Relaxed point defects in Y2WC2 (C2/c)

Each is one defect in a periodic cell, named by the atoms that it adds and removes. Nearby atoms may have rearranged, and its site needn't be the most stable one. Unless it was free, the lattice is the bulk crystal's, which may come from another functional.

One interstitial He atom (C8HeW4Y8), relaxed in r2SCAN with the lattice free:
21
Lattice="5.7581 0.0281 0.0012 4.4402 -5.2806 -5.4449 8.9318 0.1194 -10.963" pbc="T T T"
Y 12.915 -4.32 -15.147
He 14.127 -2.851 -13.98
C 16.648 -4.284 -13.737
W 15.082 -4.751 -12.314
Y 12.021 -2.614 -12.279
C 13.416 -4.329 -11.004
C 13.026 -0.674 -11.042
Y 8.534 -2.406 -9.687
Y 11.363 -4.314 -9.612
W 11.377 -0.288 -9.646
C 9.78 -0.696 -8.294
C 9.309 -4.362 -8.246
W 7.717 -4.785 -6.88
Y 10.565 -2.667 -6.87
Y 7.731 -0.758 -6.934
C 6.061 -4.412 -5.497
C 5.695 -0.762 -5.54
Y 7.064 -2.45 -4.268
W 4.02 -0.335 -4.192
C 2.453 -0.787 -2.803
Y 6.154 -0.755 -1.413
